Relaxed surfaces of ThCu2Ge2 (I4/mmm)

Miller indices refer to the conventional cell with roughly a = 4.2 Å, c = 10.2 Å. A slab's termination, or an adsorbate's site, needn't be the most stable one. Unless it was free, the lattice is the bulk crystal's, which may come from another functional.

A (101) slab (4 Cu, 4 Ge and 2 Th atoms), relaxed in RPBE:
10
Lattice="4.2235 0 0 -2.1117 5.5486 0 0 0 22.4676" pbc="T T F"
Ge 2.112 0.466 7.947
Cu 0 1.572 8.094
Th 2.112 3.999 9.25
Cu 2.112 0.713 10.467
Ge 0 2.027 10.537
Ge 0 4.248 11.93
Cu 0 0.013 12.001
Th 2.112 2.277 13.217
Cu 0 4.703 14.373
Ge 0 0.26 14.52

A (101) slab with CH3 added as an adsorbate (1 C, 8 Cu, 8 Ge, 3 H and 4 Th atoms), relaxed in RPBE with the first 10 atoms held:
24
Lattice="2.1117 5.5486 0 -6.3352 5.5486 0 0 0 22.4676" pbc="T T F"
Ge -4.223 6.015 6.697
Ge 0 6.015 6.697
Cu 0 1.572 6.844
Cu -2.112 7.121 6.844
Th -2.112 3.999 8
Th -4.223 9.547 8
Cu -4.223 6.262 9.217
Cu 0 6.262 9.217
Ge 0 2.027 9.287
Ge -2.112 7.575 9.287
Ge -4.188 4.211 10.562
Ge 0.01 4.325 10.741
Cu -6.284 5.579 10.724
Cu -2.131 5.575 10.883
Th -4.268 7.959 11.929
Th -2.049 2.234 12.112
Cu -4.252 4.995 12.873
Ge 1.859 5.416 13.195
Cu -0.446 4.59 13.278
Ge -2.225 6.284 13.323
H -1.075 2.143 14.506
C -1.39 3.213 14.487
H -2.497 3.256 14.585
H -1.009 3.624 15.434

A (101) slab with CH3 added as an adsorbate (1 C, 8 Cu, 8 Ge, 3 H and 4 Th atoms), relaxed in RPBE with the first 10 atoms held:
24
Lattice="2.1117 5.5486 0 -6.3352 5.5486 0 0 0 22.4676" pbc="T T F"
Ge -4.223 6.015 6.697
Ge 0 6.015 6.697
Cu 0 1.572 6.844
Cu -2.112 7.121 6.844
Th -2.112 3.999 8
Th -4.223 9.547 8
Cu -4.223 6.262 9.217
Cu 0 6.262 9.217
Ge 0 2.027 9.287
Ge -2.112 7.575 9.287
Ge -4.23 4.236 10.55
Ge 0.013 4.255 10.535
Cu 0.011 0.049 10.809
Cu -2.116 5.528 10.943
Th -2.061 2.362 11.865
Th -4.251 8.009 11.951
Cu -0.035 5.016 12.836
Cu -4.169 5.076 12.822
Ge 0 0.428 13.326
Ge -2.092 6.306 13.497
C -2.106 5.687 15.449
H -2.107 4.594 15.533
H -3.008 6.091 15.925
H -1.207 6.089 15.933

A (101) slab (8 Cu, 8 Ge and 4 Th atoms), relaxed in RPBE with the first 10 atoms held:
20
Lattice="2.1117 5.5486 0 -6.3352 5.5486 0 0 0 22.4676" pbc="T T F"
Ge -4.223 6.015 6.697
Ge 0 6.015 6.697
Cu 0 1.572 6.844
Cu -2.112 7.121 6.844
Th -2.112 3.999 8
Th -4.223 9.547 8
Cu -4.223 6.262 9.217
Cu 0 6.262 9.217
Ge 0 2.027 9.287
Ge -2.112 7.575 9.287
Cu 0.001 0.013 10.75
Ge -4.219 4.25 10.683
Ge 0.004 4.248 10.678
Cu -2.109 5.562 10.754
Th -2.096 2.275 11.963
Th -4.211 7.828 11.968
Cu -4.208 4.702 13.127
Cu 0.008 4.703 13.122
Ge 0.013 0.258 13.271
Ge -2.1 5.821 13.272
